Relaxed point defects in RuTeS (P213)

Each is one defect in a periodic cell, named by the atoms that it adds and removes. Nearby atoms may have rearranged, and its site needn't be the most stable one. Unless it was free, the lattice is the bulk crystal's, which may come from another functional.

One Te vacancy (Ru24S24Te23), relaxed in r2SCAN+rVV10:
71
Lattice="-6.0352 -6.0352 6.0352 -6.0352 6.0352 6.0352 6.0352 0 -24.1407" pbc="T T T"
Ru 2.934 -0.095 -21.027
Te 0.751 -2.264 -18.852
S 2.307 0.719 -18.815
Te 0.746 3.77 -18.844
Ru 0.083 0.093 -18.026
S -0.666 -3.718 -17.369
Te 3.762 -0.735 -17.365
S 0.705 -0.704 -15.807
Ru -0.098 3.11 -15.152
Ru -0.161 -2.89 -15.131
Ru -3.08 -0.094 -15.001
Ru 2.904 -0.083 -15.029
S -2.265 -2.323 -14.366
Te -0.745 -5.279 -14.329
Te -0.732 0.748 -14.341
S -2.328 3.736 -14.337
Te 0.74 -2.269 -12.808
S 2.311 0.708 -12.795
S -3.714 0.735 -12.735
Ru -2.923 -3.093 -12.164
Ru -2.894 2.975 -12.229
Ru -5.936 0.098 -11.969
Ru 0.094 0.085 -11.985
S -0.707 2.304 -11.363
S -0.709 -3.721 -11.349
Te -2.259 -0.74 -11.313
Te -3.772 -3.758 -9.803
S 0.722 -0.711 -9.759
S -5.301 -0.662 -9.747
Ru -0.089 3.08 -9.164
Ru -0.095 -2.928 -9.132
Ru -3.06 -0.156 -8.925
S -2.463 3.576 -8.5
S -2.299 -2.267 -8.363
Te -0.734 0.737 -8.304
Te -5.294 -2.265 -6.768
S -3.733 0.708 -6.741
Ru -2.933 -3.083 -6.131
Ru -2.959 2.909 -6.127
Ru -5.956 0.089 -5.939
Ru 0.089 0.083 -5.949
Te -2.273 -0.735 -5.287
S -0.723 2.308 -5.335
Te -3.763 -3.764 -3.768
Te -3.762 2.27 -3.762
S -5.335 -0.719 -3.721
Ru -3.1 -0.088 -2.928
S -2.309 -2.313 -2.309
Te -6.802 0.723 -2.278
Te -0.738 0.739 -2.267
S -2.311 3.726 -2.309
Te -5.317 -2.283 -0.762
S -3.726 0.705 -0.707
Te -5.291 3.755 -0.737
Ru -2.938 -3.102 -0.083
Ru -2.929 2.935 -0.082
Ru -5.957 0.077 0.077
Te -8.316 -0.761 0.714
Te -2.271 -0.744 0.746
S -6.743 2.308 0.706
Te -3.771 -3.769 2.275
S -5.331 -0.714 2.304
Te -3.757 2.267 2.271
S -5.319 5.323 2.316
Ru -6.124 -2.94 2.935
Ru -6.112 3.101 2.938
Ru -9.13 -0.088 3.091
Te -6.776 0.741 3.752
S -9.757 0.708 5.323
S -6.749 2.315 6.746
Te -8.307 -0.74 6.775
